Relaxed point defects in FeNi11Ga2Al2 (P4/mmm)

Each is one defect in a periodic cell, named by the atoms that it adds and removes. Nearby atoms may have rearranged, and its site needn't be the most stable one. Unless it was free, the lattice is the bulk crystal's, which may come from another functional.

One interstitial H atom (Al8Fe4Ga8HNi44, net moment 22.5 μB), relaxed in r2SCAN with the lattice free:
65
Lattice="-5.0608 -5.0608 -6.9736 -5.0608 -5.0608 6.9736 -5.0608 5.0608 6.9736" pbc="T T T"
Ni -3.827 -3.816 -5.251
Ni -5.077 -5.066 -3.496
Al -5.087 -2.533 -3.49
Ni -2.544 -2.533 -3.47
Ni -6.342 -6.331 -1.747
Ni -6.345 -3.794 -1.744
Ni -3.808 -3.797 -1.744
Ni -6.345 -1.272 -1.744
Ni -3.808 -1.269 -1.744
Ni -1.28 -1.269 -1.744
Ni -7.605 -7.593 -0.042
Ga -7.605 -5.054 -0.018
Fe -5.071 -5.06 -0.018
Ni -7.605 -2.533 -0.012
Ga -5.074 -2.533 -0.013
Ni -2.544 -2.533 -0.013
Ni -8.888 -6.31 1.723
Ni -6.322 -6.31 1.723
Ni -8.867 -3.792 1.72
Ni -6.342 -3.792 1.72
Ni -3.805 -3.793 1.72
Ni -8.867 -1.274 1.72
Ni -6.342 -1.274 1.72
Ni -3.805 -1.272 1.72
Ni -1.283 -1.272 1.72
Ni -6.322 1.245 1.723
H -7.605 -7.593 1.759
Ni -10.138 -5.06 3.478
Al -7.605 -5.05 3.483
Ni -5.072 -5.06 3.478
Al -10.135 -2.533 3.474
Ni -7.605 -2.533 3.475
Al -5.074 -2.533 3.474
Ni -2.544 -2.533 3.474
Al -7.605 -0.015 3.483
Ni -5.072 -0.005 3.478
Al -2.544 -0.002 3.474
Al -5.062 2.528 3.483
Ni -11.403 -3.795 5.226
Ni -8.866 -3.792 5.23
Ni -6.344 -3.792 5.23
Ni -3.807 -3.795 5.226
Ni -8.866 -1.273 5.23
Ni -6.344 -1.273 5.23
Ni -3.807 -1.27 5.226
Ni -6.341 1.264 5.229
Ni -3.804 1.267 5.23
Ni -3.804 3.789 5.23
Ga -12.666 -5.072 6.955
Fe -10.132 -5.066 6.956
Ga -7.605 -5.064 6.961
Fe -5.078 -5.066 6.956
Ga -10.126 -2.533 6.955
Ni -7.605 -2.533 6.962
Ga -5.083 -2.533 6.955
Ga -7.605 -0.002 6.961
Fe -5.078 0.001 6.956
Ga -5.075 2.528 6.961
Ni -8.864 -3.795 8.694
Ni -6.346 -3.795 8.694
Ni -8.864 -1.27 8.694
Ni -6.346 -1.27 8.694
Ni -6.344 1.268 8.694
Ni -7.605 -2.533 10.449
Al -7.605 -0.002 10.448
